Relaxed structures from a DFT study of gaseous SiF4(NMe3); name: tetrafluoro(trimethylamine)silicon

They can include metastable forms and fragments. An ion may have rearranged or come apart. Learned potentials proposed many of the starting structures.

The neutral form of SiF4(NMe3) (3 C, 4 F, 9 H, 1 N and 1 Si atoms, singlet), relaxed in ωB97X-D3(BJ):
18
pbc="F F F"
Si 0.509 1.676 -0.624
F -0.338 2.215 0.629
F -0.272 1.238 -1.955
F 0.952 3.132 -1.16
F 1.999 1.129 -0.384
C -1.544 -0.335 0.087
N -0.068 -0.224 0.083
C 0.434 -0.424 1.461
C 0.491 -1.281 -0.79
H -1.922 -0.196 -0.932
H -1.847 -1.328 0.459
H -1.965 0.441 0.737
H 0.133 -1.418 1.833
H 1.528 -0.348 1.465
H 0.017 0.351 2.116
H 1.586 -1.211 -0.791
H 0.12 -1.142 -1.813
H 0.188 -2.275 -0.422

The cation of SiF4(NMe3) (3 C, 4 F, 9 H, 1 N and 1 Si atoms, charge +1, doublet), relaxed in ωB97X-D3(BJ):
18
pbc="F F F"
Si 2.59 -1.928 0.456
F 1.299 -1.011 0.286
F 3.824 -1.082 0.009
F 2.691 -2.331 1.96
F 2.401 -3.179 -0.457
C -0.15 1.632 -0.935
N -1.002 0.747 -0.177
C -1.123 0.91 1.253
C -1.692 -0.334 -0.84
H 0.882 1.53 -0.557
H -0.475 2.673 -0.765
H -0.191 1.384 -2.002
H -0.768 -0.014 1.741
H -2.189 1.043 1.507
H -0.536 1.771 1.592
H -2.316 -0.886 -0.128
H -2.307 0.08 -1.657
H -0.938 -1.006 -1.287

The anion of SiF4(NMe3) (3 C, 4 F, 9 H, 1 N and 1 Si atoms, charge -1, doublet), relaxed in ωB97X-D3(BJ):
18
pbc="F F F"
Si 0.415 2.217 -0.3
F -1.208 2.377 0.187
F -0.022 1.634 -1.789
F 0.673 3.803 -0.667
F 2.022 1.694 -0.494
C -1.432 -0.722 -0.26
N -0.069 -0.485 0.166
C 0.116 -0.687 1.585
C 0.899 -1.204 -0.634
H -1.53 -0.458 -1.323
H -1.743 -1.784 -0.117
H -2.11 -0.066 0.307
H -0.057 -1.746 1.892
H 1.139 -0.395 1.865
H -0.578 -0.036 2.139
H 1.914 -0.905 -0.334
H 0.774 -0.926 -1.69
H 0.796 -2.311 -0.532

The neutral form of SiF3(NMe3) (3 C, 3 F, 9 H, 1 N and 1 Si atoms, doublet), relaxed in ωB97X-D3(BJ):
17
pbc="F F F"
Si 0.199 1.155 -1.576
F 0.297 1.867 -3.034
F -0.868 2.134 -0.855
F 1.652 1.536 -0.973
C -1.409 -0.718 0.057
N -0.038 -0.186 0.118
C 0.185 0.525 1.39
C 0.943 -1.269 -0.049
H -2.123 0.108 0.164
H -1.566 -1.198 -0.92
H -1.576 -1.457 0.859
H 0.064 -0.165 2.243
H -0.536 1.346 1.476
H 1.2 0.941 1.396
H 1.956 -0.848 -0.018
H 0.789 -1.748 -1.026
H 0.832 -2.023 0.75

The cation of SiF3(NMe3) (3 C, 3 F, 9 H, 1 N and 1 Si atoms, charge +1, singlet), relaxed in ωB97X-D3(BJ):
17
pbc="F F F"
Si 0.278 1.313 -1.079
F 0.085 0.743 -2.515
F -0.78 2.398 -0.721
F 1.737 1.79 -0.816
C -1.421 -0.575 -0.133
N -0.015 -0.07 0.058
C 0.168 0.409 1.474
C 0.97 -1.169 -0.243
H -2.129 0.233 0.089
H -1.545 -0.914 -1.17
H -1.583 -1.415 0.556
H -0.012 -0.436 2.151
H -0.55 1.213 1.68
H 1.195 0.777 1.601
H 1.99 -0.787 -0.107
H 0.828 -1.509 -1.277
H 0.786 -1.999 0.452

The anion of SiF3(NMe3) (3 C, 3 F, 9 H, 1 N and 1 Si atoms, charge -1, singlet), relaxed in ωB97X-D3(BJ):
17
pbc="F F F"
Si -1.1 3.559 -0.259
F 0.312 2.897 0.359
F -2.117 2.316 0.24
F -0.9 3.009 -1.83
C 0.979 -2.108 0.14
N -0.119 -1.168 0.053
C -0.25 -0.399 1.284
C 0.032 -0.283 -1.096
H 0.825 -2.795 0.989
H 1.035 -2.711 -0.782
H 1.966 -1.607 0.28
H 0.668 0.181 1.519
H -0.462 -1.081 2.126
H -1.072 0.324 1.187
H -0.808 0.424 -1.144
H 0.05 -0.881 -2.022
H 0.961 0.324 -1.045
